Relaxed structures: F-43m InSb(100) on P213 OsSi(100)

2 cells of InSb(100) on 2 of OsSi(100), with [001] along [011]; the film is strained by +2.8% and +2.8% in the plane and −3.2% along its normal. The learned potential PET-MAD placed the film on the substrate, for up to three pairs of terminations. DFT then relaxed up to 6 Å on each side of the interface, with the rest of the substrate held and the rest of the film rigid, and the same atoms of each slab alone.

The interface (14 In, 40 Os, 14 Sb and 40 Si atoms), relaxed in r2SCAN+rVV10:
108
Lattice="4.7442 4.7442 0 -4.7442 4.7442 0 0 0 57.6" pbc="T T F"
Os 0.487 1.967 6.63
Si -1.836 2.826 6.594
Os 0.487 6.711 6.63
Si -1.836 7.57 6.594
Si 0.393 4.318 7.243
Si 0.393 9.062 7.243
Os -1.873 5.223 7.476
Os 2.871 5.223 7.476
Os -2.906 2.956 8.805
Os 1.838 2.956 8.805
Si -0.449 1.938 8.86
Si -0.449 6.682 8.86
Si -2.76 5.181 9.689
Si 1.984 5.181 9.689
Os -0.573 4.16 9.864
Os -0.573 8.905 9.864
Os 0.574 1.776 11.061
Os 0.574 6.52 11.061
Si -1.963 2.781 11.227
Si 2.781 2.781 11.227
Si -4.335 4.335 12.045
Si 0.409 4.335 12.045
Os -1.778 5.338 12.23
Os 2.966 5.338 12.23
Os -2.966 2.966 13.414
Os 1.778 2.966 13.414
Si -0.409 1.963 13.599
Si -0.409 6.707 13.599
Si -2.781 5.153 14.417
Si 1.963 5.153 14.417
Os -0.594 4.15 14.602
Os 4.15 4.15 14.602
Os 0.594 1.778 15.786
Os 0.594 6.522 15.786
Si -1.963 2.781 15.971
Si 2.781 2.781 15.971
Si -4.335 4.335 16.789
Si 0.409 4.335 16.789
Os -1.778 5.338 16.974
Os 2.966 5.338 16.974
Os -2.966 2.966 18.158
Os 1.778 2.966 18.158
Si -0.409 1.963 18.343
Si -0.409 6.707 18.343
Si -2.781 5.153 19.161
Si 1.963 5.153 19.161
Os -0.594 4.15 19.346
Os 4.15 4.15 19.346
Os 0.594 1.778 20.53
Os 0.594 6.522 20.53
Si -1.963 2.781 20.715
Si 2.781 2.781 20.715
Si -4.335 4.335 21.533
Si 0.409 4.335 21.533
Os -1.778 5.338 21.718
Os 2.966 5.338 21.718
Os -2.966 2.966 22.902
Os 1.778 2.966 22.902
Si -0.409 1.963 23.087
Si -0.409 6.707 23.087
Si -2.775 5.144 23.913
Si 1.958 5.156 23.908
Os -0.588 4.144 24.09
Os 4.148 4.157 24.083
Os 0.603 1.766 25.269
Os 0.587 6.532 25.265
Si -1.932 7.495 25.448
Si -1.976 2.81 25.495
Si 0.425 4.327 26.277
Si 0.392 9.072 26.285
Os 2.945 5.345 26.439
Os -1.763 5.32 26.453
Os 1.763 2.857 27.632
Os 1.719 7.669 27.679
Si -0.428 1.891 27.961
Si -0.499 6.726 28.04
Si 1.694 5.308 28.495
Si -2.928 5.206 28.609
Os -0.519 4.314 28.894
Os 3.923 4.334 28.985
In -1.881 2.485 30.337
Sb 1.712 3.138 30.269
In 0.244 7.497 30.927
Sb -0.712 5.039 31.599
Sb 4.177 5.307 31.799
In 1.715 4.68 33.208
In -2.946 4.712 33.304
Sb 1.754 2.351 34.857
Sb 1.754 7.095 34.857
In -0.618 2.351 36.437
In -0.618 7.095 36.437
Sb -0.618 4.723 38.018
Sb 4.126 4.723 38.018
In -2.99 4.723 39.598
In 1.754 4.723 39.598
Sb 1.754 2.351 41.178
Sb 1.754 7.095 41.178
In -0.618 2.351 42.758
In -0.618 7.095 42.758
Sb -0.618 4.723 44.339
Sb 4.126 4.723 44.339
In -2.966 4.722 45.898
In 1.729 4.719 45.913
Sb 1.788 2.339 47.514
Sb 1.785 7.103 47.511
In -0.579 1.732 48.955
In -0.577 7.697 48.964
Sb 3.951 4.718 51.047

The strained slab of F-43m InSb(100) alone (14 In and 14 Sb atoms), relaxed in r2SCAN+rVV10:
28
Lattice="4.7442 4.7442 0 -4.7442 4.7442 0 0 0 34.56" pbc="T T F"
In -2.075 2.391 6.636
In 0.952 2.393 6.64
Sb -0.568 7.138 6.939
Sb -0.57 4.684 8.464
Sb 4.174 4.845 8.467
In -2.942 4.764 10.102
In 1.801 4.763 10.102
Sb 1.806 2.391 11.672
Sb 1.806 7.135 11.672
In -0.566 2.391 13.252
In -0.566 7.135 13.252
Sb -0.566 4.763 14.833
Sb 4.178 4.763 14.833
In -2.938 4.763 16.413
In 1.806 4.763 16.413
Sb 1.806 2.391 17.993
Sb 1.806 7.135 17.993
In -0.566 2.391 19.573
In -0.566 7.135 19.573
Sb -0.566 4.763 21.154
Sb 4.178 4.763 21.154
In -2.914 4.762 22.713
In 1.781 4.759 22.728
Sb 1.84 2.379 24.329
Sb 1.837 7.143 24.326
In -0.527 1.772 25.77
In -0.526 7.737 25.779
Sb 4.003 4.758 27.862

The interface (14 In, 40 Os, 14 Sb and 40 Si atoms), relaxed in r2SCAN+rVV10:
108
Lattice="4.7442 4.7442 0 -4.7442 4.7442 0 0 0 57.6" pbc="T T F"
Si -1.836 2.826 6.946
Si -1.836 7.57 6.946
Os 0.487 1.967 6.982
Os 0.487 6.711 6.982
Si 0.393 4.318 7.595
Si 0.393 9.062 7.595
Os -1.873 5.223 7.829
Os 2.871 5.223 7.829
Si -0.449 1.938 9.212
Os -2.906 2.956 9.158
Os 1.838 2.956 9.158
Si -0.449 6.682 9.212
Si -2.76 5.181 10.041
Si 1.984 5.181 10.041
Os -0.573 4.16 10.216
Os -0.573 8.905 10.216
Os 0.574 1.776 11.414
Os 0.574 6.52 11.414
Si -1.963 2.781 11.579
Si 2.781 2.781 11.579
Si -4.335 4.335 12.397
Si 0.409 4.335 12.397
Os -1.778 5.338 12.582
Os 2.966 5.338 12.582
Os -2.966 2.966 13.766
Os 1.778 2.966 13.766
Si -0.409 1.963 13.951
Si -0.409 6.707 13.951
Si -2.781 5.153 14.769
Si 1.963 5.153 14.769
Os -0.594 4.15 14.954
Os 4.15 4.15 14.954
Os 0.594 1.778 16.138
Os 0.594 6.522 16.138
Si -1.963 2.781 16.323
Si 2.781 2.781 16.323
Si -4.335 4.335 17.141
Si 0.409 4.335 17.141
Os -1.778 5.338 17.326
Os 2.966 5.338 17.326
Os -2.966 2.966 18.51
Os 1.778 2.966 18.51
Si -0.409 1.963 18.695
Si -0.409 6.707 18.695
Si -2.781 5.153 19.513
Si 1.963 5.153 19.513
Os -0.594 4.15 19.698
Os 4.15 4.15 19.698
Os 0.594 1.778 20.882
Os 0.594 6.522 20.882
Si -1.963 2.781 21.068
Si 2.781 2.781 21.068
Si -4.335 4.335 21.885
Si 0.409 4.335 21.885
Os -1.778 5.338 22.07
Os 2.966 5.338 22.07
Os -2.966 2.966 23.255
Os 1.778 2.966 23.255
Si -0.409 1.963 23.44
Si -0.409 6.707 23.44
Si -2.789 5.158 24.275
Si 1.957 5.151 24.27
Os -0.585 4.153 24.43
Os -0.574 8.905 24.432
Os 0.57 1.794 25.622
Os 0.563 6.518 25.608
Si -1.998 2.817 25.796
Si 2.761 2.83 25.802
Si 0.386 4.323 26.686
Si -4.344 4.357 26.696
Os 2.916 5.346 26.712
Os -1.831 5.367 26.711
Os 1.797 2.877 28.018
Os 1.813 7.626 27.977
Si -0.423 6.691 28.327
Si -0.483 1.951 28.389
Si -2.909 5.215 28.935
Si 1.794 5.292 28.886
Os -0.584 4.348 29.048
Os 4.176 4.338 29.065
In 2.146 3.154 30.788
Sb -0.551 3.896 31.611
Sb 0.175 8.682 31.584
In -0.552 1.468 33.194
In -0.495 6.314 33.187
Sb -2.884 6.335 34.788
Sb 1.856 6.312 34.815
In -2.841 3.955 36.379
In 1.903 3.955 36.379
Sb -0.469 3.955 37.959
Sb -0.469 8.699 37.959
In -0.469 1.583 39.539
In -0.469 6.327 39.539
Sb -2.841 6.327 41.12
Sb 1.903 6.327 41.12
In -2.841 3.955 42.7
In 1.903 3.955 42.7
Sb -0.469 3.955 44.28
Sb -0.469 8.699 44.28
In -0.469 1.583 45.86
In -0.469 6.327 45.86
Sb -2.852 6.331 47.428
Sb 1.916 6.329 47.428
In -2.846 3.96 49.032
In 1.906 3.959 49.032
In -0.47 1.592 50.605
Sb -0.469 4.287 50.682
Sb -0.469 8.384 50.694

The strained slab of F-43m InSb(100) alone (14 In and 14 Sb atoms), relaxed in r2SCAN+rVV10:
28
Lattice="4.7442 4.7442 0 -4.7442 4.7442 0 0 0 33.6" pbc="T T F"
In 1.931 4.073 7.12
Sb -0.761 4.078 7.193
Sb -0.123 8.821 7.193
In -0.448 1.705 8.881
In -0.447 6.449 8.881
Sb 1.924 6.449 10.488
Sb -2.82 6.454 10.487
In -2.824 4.08 12.053
In 1.92 4.08 12.053
Sb -0.452 4.08 13.633
Sb -0.452 8.824 13.633
In -0.452 1.708 15.213
In -0.452 6.452 15.213
Sb -2.824 6.452 16.793
Sb 1.92 6.452 16.793
In -2.824 4.08 18.374
In 1.92 4.08 18.374
Sb -0.452 4.08 19.954
Sb -0.452 8.824 19.954
In -0.452 1.708 21.534
In -0.452 6.452 21.534
Sb -2.835 6.457 23.102
Sb 1.933 6.454 23.102
In -2.829 4.085 24.705
In 1.923 4.084 24.706
In -0.453 1.717 26.278
Sb -0.453 4.412 26.356
Sb -0.452 8.51 26.368
